Relaxed surfaces of HfB (Pnma)

Miller indices refer to the conventional cell with roughly a = 6.5 Å, b = 3.2 Å, c = 4.9 Å. A slab's termination, or an adsorbate's site, needn't be the most stable one. Unless it was free, the lattice is the bulk crystal's, which may come from another functional.

A (001) slab (12 B and 12 Hf atoms), relaxed in r2SCAN:
24
Lattice="3.2176 0 0 0 6.5221 0 0 0 28.8349" pbc="T T F"
Hf 0.804 5.307 7.688
B 2.413 3.661 7.908
Hf 0.804 2.099 8.716
B 2.413 0.182 9.065
B 0.804 6.337 9.916
Hf 2.413 4.435 10.153
Hf 2.413 1.193 11.313
B 0.804 3.087 11.508
B 2.413 3.444 12.448
Hf 0.804 5.382 12.571
Hf 0.804 2.098 13.801
B 2.413 0.189 13.957
B 0.804 6.334 14.878
Hf 2.413 4.424 15.034
Hf 2.413 1.14 16.264
B 0.804 3.078 16.387
B 2.413 3.435 17.327
Hf 0.804 5.329 17.522
Hf 0.804 2.087 18.682
B 2.413 0.185 18.919
B 0.804 6.34 19.77
Hf 2.413 4.423 20.119
B 0.804 2.861 20.927
Hf 2.413 1.215 21.147

A (101) slab (24 B and 24 Hf atoms), relaxed in r2SCAN:
48
Lattice="3.2176 0 0 0 16.3411 0 0 0 27.199" pbc="T T F"
Hf 2.413 0.026 7.535
Hf 0.804 13.831 7.992
Hf 0.804 2.337 8.803
Hf 0.804 10.567 8.997
B 2.413 4.121 9.285
B 2.413 12.425 9.257
B 0.804 16.2 9.401
B 0.804 8.176 9.657
B 2.413 0.726 9.891
B 0.804 4.519 9.908
B 2.413 8.936 9.905
Hf 2.413 6.44 10.209
B 0.804 12.712 10.182
Hf 2.413 14.609 10.442
Hf 2.413 3.093 11.432
Hf 2.413 11.286 11.471
Hf 0.804 0.509 11.812
Hf 0.804 8.749 11.923
Hf 0.804 5.405 12.732
Hf 0.804 13.529 12.863
B 2.413 7.316 13.129
B 2.413 15.441 13.128
B 0.804 2.929 13.304
B 0.804 11.049 13.385
B 2.413 3.773 13.814
B 2.413 11.893 13.895
B 0.804 7.506 14.07
B 0.804 15.722 14.071
Hf 2.413 1.293 14.336
Hf 2.413 9.417 14.467
Hf 2.413 6.073 15.276
Hf 2.413 14.313 15.387
Hf 0.804 3.536 15.728
Hf 0.804 11.729 15.767
Hf 0.804 0.213 16.757
B 2.413 2.11 17.017
Hf 0.804 8.382 16.99
B 0.804 5.886 17.294
B 2.413 10.303 17.291
B 0.804 14.096 17.308
B 2.413 6.646 17.542
B 2.413 14.963 17.798
B 0.804 2.397 17.942
B 0.804 10.701 17.914
Hf 2.413 4.255 18.202
Hf 2.413 12.485 18.396
Hf 2.413 0.991 19.207
Hf 0.804 14.796 19.664
